Relaxed structures: Fm-3m NaCl(100) on Cmcm Sr3Sn2O7(100)

2 cells of NaCl(100) on 1 of Sr3Sn2O7(100), with [010] along [001]; the film is strained by +4.3% and +2.8% in the plane and −1.3% along its normal. The learned potential PET-MAD placed the film on the substrate, for up to three pairs of terminations. DFT then relaxed up to 6 Å on each side of the interface, with the rest of the substrate held and the rest of the film rigid, and the same atoms of each slab alone.

The strained slab of Fm-3m NaCl(100) alone (14 Cl and 14 Na atoms), relaxed in r2SCAN+rVV10:
28
Lattice="5.7091 0 0 0 5.7909 0 0 0 30.24" pbc="T T F"
Cl 1.39 1.451 6.846
Cl 4.245 4.346 6.845
Na 4.245 1.451 6.943
Na 1.388 4.348 6.945
Na 1.387 1.45 9.611
Cl 4.242 1.451 9.643
Cl 1.387 4.345 9.643
Na 4.243 4.342 9.61
Cl 1.387 1.452 12.377
Na 4.242 1.452 12.377
Na 1.387 4.347 12.377
Cl 4.242 4.347 12.377
Na 1.387 1.452 15.118
Cl 4.242 1.452 15.118
Cl 1.387 4.347 15.118
Na 4.242 4.347 15.118
Cl 1.387 1.452 17.858
Na 4.242 1.452 17.858
Na 1.387 4.347 17.858
Cl 4.242 4.347 17.858
Na 1.401 1.46 20.622
Cl 4.243 1.45 20.591
Cl 1.388 4.346 20.591
Na 4.256 4.355 20.622
Na 4.247 1.454 23.295
Na 1.392 4.349 23.295
Cl 1.391 1.451 23.395
Cl 4.246 4.346 23.395
